Relaxed structures: P4/mmm TiAl(101) on R-3m PtCoO2(0001)

2 cells of TiAl(101) on 4 of PtCoO2(0001), with [010] along [1-210]; the film is strained by +0.3% and −1.2% in the plane and +0.2% along its normal. The learned potential PET-MAD placed the film on the substrate, for up to three pairs of terminations. DFT then relaxed up to 6 Å on each side of the interface, with the rest of the substrate held and the rest of the film rigid, and the same atoms of each slab alone.

The interface (10 Al, 8 Co, 16 O, 8 Pt and 10 Ti atoms), relaxed in r2SCAN+rVV10:
52
Lattice="5.6307 0 0 -2.8154 4.8763 0 0 0 34.56" pbc="T T F"
O 1.41 0.813 6.668
O 4.225 0.813 6.668
O 0.002 3.251 6.668
O 2.818 3.251 6.668
Co 0.002 1.625 7.538
Co 2.817 1.625 7.538
Co -1.406 4.063 7.538
Co 1.409 4.063 7.538
O -1.406 2.436 8.535
O 1.409 2.436 8.535
O -2.814 4.874 8.535
O 0.002 4.874 8.535
Pt 1.407 2.437 10.505
Pt 4.223 2.437 10.505
Pt 0 4.875 10.505
Pt 2.815 4.875 10.505
O 2.812 0 12.505
O 5.628 0 12.505
O 1.405 2.439 12.506
O 4.22 2.439 12.506
Co 1.404 0.813 13.474
Co 4.22 0.813 13.474
Co -0.003 3.251 13.474
Co 2.812 3.251 13.474
O -0.003 1.623 14.435
O 2.812 1.624 14.435
O -1.411 4.067 14.43
O 1.404 4.067 14.43
Pt -0.004 1.653 16.617
Pt 2.811 1.653 16.617
Pt -1.414 4.074 16.61
Pt 1.402 4.074 16.61
Al 1.416 0.79 18.583
Al 4.231 0.79 18.583
Ti 0.009 3.221 18.713
Ti 2.825 3.221 18.713
Ti 0.009 0.003 20.957
Ti 2.825 0.003 20.957
Al -1.399 2.43 20.957
Al 1.417 2.43 20.957
Ti 0.01 1.566 23.268
Ti 2.825 1.566 23.268
Al -1.398 4.005 23.268
Al 1.417 4.005 23.268
Al 1.416 0.719 25.585
Al 4.231 0.719 25.585
Ti 0.009 3.157 25.56
Ti 2.825 3.157 25.56
Ti 0.009 4.739 27.84
Ti 2.824 4.739 27.84
Al 1.417 2.288 27.972
Al 4.233 2.288 27.972

The strained slab of P4/mmm TiAl(101) alone (10 Al and 10 Ti atoms), relaxed in r2SCAN+rVV10:
20
Lattice="5.6307 0 0 -2.8154 4.8763 0 0 0 23.04" pbc="T T F"
Al 1.4 0.905 6.844
Al 4.215 0.905 6.844
Ti -0.006 3.33 6.966
Ti 2.808 3.33 6.966
Ti -0.007 0.026 9.213
Ti 2.809 0.026 9.213
Al -1.413 2.455 9.202
Al 1.402 2.455 9.202
Ti -0.002 1.596 11.516
Ti 2.814 1.596 11.516
Al -1.409 4.034 11.516
Al 1.406 4.034 11.516
Al 1.405 0.748 13.834
Al 4.22 0.748 13.834
Ti -0.002 3.186 13.808
Ti 2.813 3.186 13.808
Ti -0.002 4.769 16.089
Ti 2.813 4.769 16.089
Al 1.406 2.318 16.221
Al 4.221 2.318 16.221
